Relaxed surfaces of Y3H2 (P-3m1)

Miller indices refer to the conventional cell with roughly a = 3.7 Å, c = 8.8 Å. A slab's termination, or an adsorbate's site, needn't be the most stable one. Unless it was free, the lattice is the bulk crystal's, which may come from another functional.

A (01-13) slab (40 H and 60 Y atoms), relaxed in r2SCAN+rVV10:
100
Lattice="14.2134 0 0 5.7004 13.4015 0 0 0 25.8457" pbc="T T F"
H 13.966 0.157 7.501
H 15.379 3.534 7.481
H 16.816 6.858 7.501
H 18.229 10.234 7.481
Y 14.92 5.704 7.95
Y 17.77 12.405 7.95
Y 13.521 2.333 7.965
Y 16.371 9.033 7.965
Y 7.139 1.078 8.729
Y 8.618 4.468 8.725
Y 9.989 7.779 8.729
Y 11.469 11.169 8.725
Y 2.582 2.909 9.233
Y 4.042 6.266 9.228
Y 5.433 9.61 9.233
Y 6.892 12.966 9.228
H 2.181 5.075 9.346
H 5.031 11.776 9.346
H 0.752 1.714 9.387
H 3.602 8.415 9.387
H 12.478 2.775 9.784
H 13.898 6.143 9.772
H 15.328 9.476 9.784
H 16.748 12.843 9.772
Y 12.015 4.956 10.032
Y 14.865 11.657 10.032
Y 10.599 1.613 10.053
Y 13.449 8.314 10.053
Y 4.5 0.214 10.882
Y 5.886 3.585 10.885
Y 7.35 6.914 10.882
Y 8.736 10.286 10.885
Y 13.925 2.172 11.383
Y 15.363 5.501 11.368
Y 16.775 8.872 11.383
Y 18.213 12.201 11.368
H 12.026 0.991 11.595
H 13.455 4.349 11.585
H 14.877 7.692 11.595
H 16.305 11.05 11.585
H 9.699 1.971 12.023
H 11.125 5.326 12.021
H 12.549 8.672 12.023
H 13.975 12.027 12.021
Y 7.807 0.795 12.251
Y 9.241 4.153 12.258
Y 10.657 7.496 12.251
Y 12.091 10.853 12.258
Y 3.058 2.786 12.855
Y 5.908 9.487 12.855
Y 4.514 6.084 12.99
Y 7.364 12.784 12.99
Y 11.128 1.374 13.595
Y 12.545 4.717 13.588
Y 13.978 8.075 13.595
Y 15.395 11.418 13.588
H 9.236 0.198 13.823
H 10.661 3.543 13.825
H 12.086 6.898 13.823
H 13.511 10.244 13.825
H 6.909 1.178 14.25
H 8.33 4.52 14.261
H 9.759 7.879 14.25
H 11.181 11.221 14.261
Y 6.422 3.369 14.478
Y 7.86 6.698 14.463
Y 9.272 10.07 14.478
Y 10.71 13.399 14.463
Y 14.435 1.955 14.964
Y 15.899 5.285 14.961
Y 17.285 8.656 14.964
Y 18.749 11.985 14.961
Y 8.336 0.556 15.793
Y 9.77 3.913 15.814
Y 11.186 7.257 15.793
Y 12.62 10.614 15.814
H 7.887 2.727 16.074
H 9.307 6.094 16.061
H 10.737 9.428 16.074
H 12.157 12.795 16.061
H 3.97 0.455 16.458
H 5.391 3.794 16.5
H 6.82 7.156 16.458
H 8.241 10.495 16.5
Y 3.53 2.604 16.617
Y 4.989 5.96 16.613
Y 6.38 9.305 16.617
Y 7.84 12.661 16.613
Y 11.796 1.091 17.116
Y 13.167 4.401 17.12
Y 14.646 7.791 17.116
Y 16.017 11.102 17.12
Y 6.865 3.166 17.896
Y 8.264 6.537 17.88
Y 9.715 9.866 17.896
Y 11.114 13.238 17.88
H 4.969 2.012 18.345
H 7.82 8.712 18.345
H 6.406 5.336 18.365
H 9.256 12.037 18.365

A (30-34) slab (24 H and 36 Y atoms), relaxed in r2SCAN+rVV10:
60
Lattice="3.641 0 0 0 29.9096 0 0 0 27.066" pbc="T T F"
Y 1.82 2.173 7.799
H 1.82 23.027 8.121
H 1.82 4.241 8.497
Y 1.82 28.63 8.458
Y 0 11.715 8.7
H 0 2.527 8.919
Y 1.82 24.974 9.069
Y 0 8.311 9.407
H 0 13.79 9.377
Y 1.82 21.536 9.662
Y 0 4.534 9.785
H 1.82 12.074 9.831
Y 1.82 17.903 10.393
Y 0 1.026 10.581
Y 1.82 14.11 10.63
H 1.82 23.456 10.605
H 0 21.766 10.831
Y 0 27.269 11.148
H 0 3.084 11.439
Y 1.82 10.596 11.507
H 1.82 1.259 11.871
Y 0 23.756 11.889
Y 1.82 6.964 12.057
H 1.82 12.682 12.318
Y 0 20.154 12.429
Y 1.82 3.295 12.698
H 0 10.867 12.773
Y 0 16.463 13.038
H 0 22.127 13.392
Y 1.82 29.621 13.483
Y 0 12.903 13.581
H 1.82 20.398 13.669
Y 1.82 26.062 14.024
H 1.82 1.748 14.291
Y 0 9.32 14.367
Y 1.82 22.37 14.633
H 0 29.842 14.746
Y 0 5.651 15.008
H 0 11.357 15.193
Y 1.82 18.769 15.173
Y 0 2.019 15.557
H 1.82 9.532 15.625
Y 1.82 15.257 15.915
H 1.82 20.759 16.231
Y 0 28.414 16.433
Y 1.82 11.59 16.483
H 0 19.069 16.457
Y 0 24.621 16.669
H 0 0.54 17.232
Y 1.82 8.082 17.28
Y 0 20.989 17.4
Y 1.82 4.303 17.658
H 1.82 28.735 17.686
Y 0 17.552 17.994
H 1.82 10.089 18.144
Y 1.82 0.9 18.363
H 0 8.375 18.568
Y 0 13.896 18.605
H 0 19.499 18.941
Y 0 10.443 19.265

A (10-18) slab (24 H and 36 Y atoms, net moment 1.3 μB), relaxed in r2SCAN+rVV10 with the first 40 atoms held:
60
Lattice="3.641 0 0 0 26.703 0 0 0 32.4056" pbc="T T F"
Y 1.82 5.949 11.945
Y 1.82 14.84 11.936
H 1.82 17.075 11.939
Y 0 2.988 12.944
H 0 18.566 12.95
Y 0 11.882 13.019
H 0 14.122 13.021
Y 0 20.801 12.953
H 1.82 15.589 14.016
Y 1.82 17.829 14.018
Y 1.82 0.02 14.093
Y 1.82 8.911 14.084
H 1.82 11.145 14.087
H 0 12.637 15.097
Y 0 14.872 15.1
Y 0 23.762 15.091
Y 0 5.953 15.166
H 0 8.193 15.168
Y 1.82 2.981 16.231
H 1.82 5.216 16.234
H 1.82 9.66 16.164
Y 1.82 11.9 16.165
Y 1.82 20.794 16.24
H 0 6.708 17.245
Y 0 8.943 17.248
Y 0 17.833 17.239
Y 0 0.024 17.314
H 0 2.264 17.316
H 1.82 3.731 18.311
Y 1.82 5.971 18.313
Y 1.82 14.865 18.388
Y 1.82 23.755 18.379
H 1.82 25.99 18.382
H 0 0.779 19.393
Y 0 3.013 19.396
Y 0 11.904 19.387
Y 0 20.798 19.462
H 0 23.038 19.463
Y 1.82 0.042 20.46
H 1.82 24.505 20.459
Y 1.82 17.654 7.858
Y 0 14.797 8.722
Y 1.82 20.593 9.843
Y 1.82 11.861 9.875
Y 0 8.884 10.874
Y 0 17.783 10.888
H 0 20.047 10.881
H 1.82 21.472 11.824
H 1.82 20.023 20.487
Y 1.82 17.778 20.554
Y 0 23.76 21.457
H 0 17.025 21.607
H 0 21.562 21.585
Y 0 14.807 21.696
Y 1.82 20.752 22.497
H 1.82 18.572 22.631
H 1.82 14.139 22.804
Y 0 17.794 23.639
H 0 15.606 23.706
Y 1.82 15.038 24.756

A (01-16) slab (32 H and 48 Y atoms), relaxed in r2SCAN+rVV10:
80
Lattice="3.641 0 0 0 42.1928 0 0 0 25.6751" pbc="T T F"
H 1.82 14.564 7.641
H 1.82 35.66 7.641
Y 0 15.826 7.703
Y 0 36.922 7.703
Y 1.82 2.939 8.291
H 1.82 11.719 8.286
Y 1.82 24.035 8.291
H 1.82 32.815 8.286
Y 0 10.596 8.892
Y 1.82 18.819 8.898
Y 0 31.692 8.892
Y 1.82 39.916 8.898
H 0 17.526 9.017
H 0 38.623 9.017
Y 0 5.83 9.489
H 0 14.809 9.541
Y 0 26.926 9.489
H 0 35.905 9.541
Y 1.82 13.512 9.723
Y 1.82 34.609 9.723
Y 0 0.624 10.333
Y 0 21.721 10.333
H 1.82 20.42 10.408
H 1.82 41.517 10.408
H 1.82 17.831 10.824
H 1.82 38.927 10.824
Y 0 16.55 11.034
Y 0 37.646 11.034
Y 1.82 8.407 11.121
Y 1.82 29.504 11.121
Y 1.82 3.429 11.748
Y 1.82 24.525 11.748
H 0 2.135 11.959
H 0 23.231 11.959
Y 0 11.38 12.206
Y 0 32.477 12.206
H 0 20.69 12.256
H 0 41.787 12.256
Y 1.82 19.416 12.397
Y 1.82 40.512 12.397
Y 0 6.19 13.278
Y 0 27.286 13.278
H 1.82 4.915 13.419
H 1.82 26.012 13.419
Y 1.82 14.225 13.469
Y 1.82 35.322 13.469
H 1.82 2.374 13.716
H 1.82 23.471 13.716
Y 0 1.08 13.927
Y 0 22.177 13.927
Y 1.82 9.056 14.641
Y 0 17.198 14.554
Y 1.82 30.152 14.641
Y 0 38.295 14.554
H 0 7.775 14.852
H 0 28.871 14.852
Y 1.82 3.885 15.342
H 0 5.185 15.267
Y 1.82 24.981 15.342
H 0 26.282 15.267
Y 0 12.093 15.952
Y 0 33.19 15.952
H 1.82 10.797 16.135
H 1.82 31.893 16.135
Y 1.82 19.776 16.186
Y 1.82 40.872 16.186
H 1.82 8.079 16.658
H 1.82 29.176 16.658
Y 0 6.786 16.777
Y 1.82 15.01 16.783
Y 0 27.883 16.777
Y 1.82 36.106 16.783
Y 0 1.57 17.384
H 0 13.887 17.389
Y 0 22.667 17.384
H 0 34.983 17.389
Y 1.82 9.78 17.972
H 0 11.042 18.035
Y 1.82 30.876 17.972
H 0 32.138 18.035
